Relaxed structures: R-3 ZnPdF6(0001) on P63/mmc WSe2(0001)

4 cells of ZnPdF6(0001) on 9 of WSe2(0001), with [11-20] along [11-20]; the film is strained by +1.7% and +1.7% in the plane and −1.5% along its normal. The learned potential PET-MAD placed the film on the substrate, for up to three pairs of terminations. DFT then relaxed up to 6 Å on each side of the interface, with the rest of the substrate held and the rest of the film rigid, and the same atoms of each slab alone.

The strained slab of R-3 ZnPdF6(0001) alone (96 F, 16 Pd and 16 Zn atoms), relaxed in r2SCAN+rVV10:
128
Lattice="9.8979 0 0 -4.949 8.5719 0 0 0 30.24" pbc="T T F"
F 0.019 6.238 7.221
F 4.967 6.238 7.221
F -2.483 8.166 7.175
F 2.466 8.166 7.176
F -0.123 0.823 7.283
F 4.826 0.823 7.283
F 2.504 2.229 7.333
F 7.452 2.228 7.333
F -2.674 4.865 7.284
F 2.275 4.864 7.285
F -0.025 3.541 7.386
F 4.924 3.541 7.386
Zn -4.184 7.804 8.055
Zn 0.765 7.804 8.055
Pd 3.256 0.892 8.349
Pd 8.205 0.892 8.349
Pd 0.769 4.878 8.368
Pd 5.718 4.878 8.368
F 1.621 0.75 9.414
F 6.569 0.75 9.413
F -3.343 6.452 9.38
F 1.606 6.452 9.38
F -0.86 7.94 9.384
F 4.089 7.94 9.384
F -0.817 5.044 9.543
F 4.132 5.044 9.543
F -0.906 2.128 9.575
F 4.043 2.128 9.575
F 1.564 3.594 9.556
F 6.513 3.594 9.556
Zn -1.688 6.416 10.611
Zn 3.26 6.416 10.611
Zn 0.767 2.186 10.657
Zn 5.716 2.186 10.657
F 0.026 0.694 11.775
F 4.975 0.694 11.775
F 2.425 2.248 11.771
F 7.374 2.248 11.771
F -0.126 3.545 11.771
F 4.822 3.545 11.771
F -2.449 4.979 11.775
F 2.5 4.979 11.775
F -0.05 6.534 11.771
F 4.899 6.534 11.771
F -2.601 7.831 11.771
F 2.348 7.831 11.771
Pd -1.7 3.591 12.876
Pd 3.249 3.591 12.876
Pd -4.175 7.877 12.876
Pd 0.775 7.877 12.876
F 1.602 0.647 13.979
F 6.551 0.647 13.979
F -0.949 2.206 13.978
F 4 2.206 13.978
F 1.672 3.633 13.978
F 6.621 3.633 13.978
F -0.872 4.933 13.979
F 4.077 4.933 13.979
F -3.423 6.492 13.978
F 1.526 6.492 13.978
F -0.802 7.919 13.978
F 4.147 7.919 13.978
Zn 3.251 0.733 15.117
Zn 8.2 0.733 15.117
Zn 0.776 5.019 15.117
Zn 5.725 5.019 15.117
F -0.05 0.819 16.255
F 4.899 0.819 16.255
F 2.348 2.117 16.255
F 7.297 2.117 16.255
F 0.026 3.551 16.258
F 4.975 3.551 16.258
F -2.524 5.105 16.255
F 2.425 5.105 16.255
F -0.126 6.403 16.255
F 4.822 6.403 16.255
F -2.449 7.837 16.258
F 2.5 7.837 16.258
Pd 0.775 2.162 17.36
Pd 5.723 2.162 17.36
Pd -1.7 6.448 17.36
Pd 3.249 6.448 17.36
F 1.526 0.777 18.461
F 6.475 0.777 18.461
F -0.802 2.204 18.462
F 4.147 2.204 18.462
F 1.602 3.504 18.463
F 6.551 3.504 18.463
F -0.949 5.063 18.461
F 4 5.063 18.461
F -3.277 6.49 18.462
F 1.672 6.49 18.462
F -0.872 7.79 18.463
F 4.077 7.79 18.463
Zn -1.69 3.569 19.553
Zn 3.259 3.569 19.553
Zn -4.182 7.902 19.582
Zn 0.767 7.902 19.582
F -0.107 0.683 20.705
F 4.842 0.683 20.705
F 2.479 2.161 20.701
F 7.428 2.161 20.701
F -0.031 3.622 20.681
F 4.918 3.622 20.681
F -2.543 5 20.834
F 2.406 5 20.834
F -2.533 7.874 20.847
F 2.416 7.874 20.847
F -0.063 6.384 20.855
F 4.886 6.384 20.855
Pd 3.26 0.858 21.88
Pd 8.209 0.858 21.88
Pd 0.766 4.86 21.906
Pd 5.715 4.86 21.906
Zn -1.698 6.504 22.151
Zn 3.251 6.504 22.151
F -0.88 2.165 22.884
F 4.069 2.165 22.884
F 1.512 3.534 22.941
F 6.461 3.534 22.941
F 1.752 0.855 22.959
F 6.701 0.855 22.959
F -0.802 4.938 22.98
F 4.146 4.938 22.98
F -0.94 8.062 23.012
F 4.009 8.062 23.012
F -3.393 6.171 23.071
F 1.556 6.171 23.071
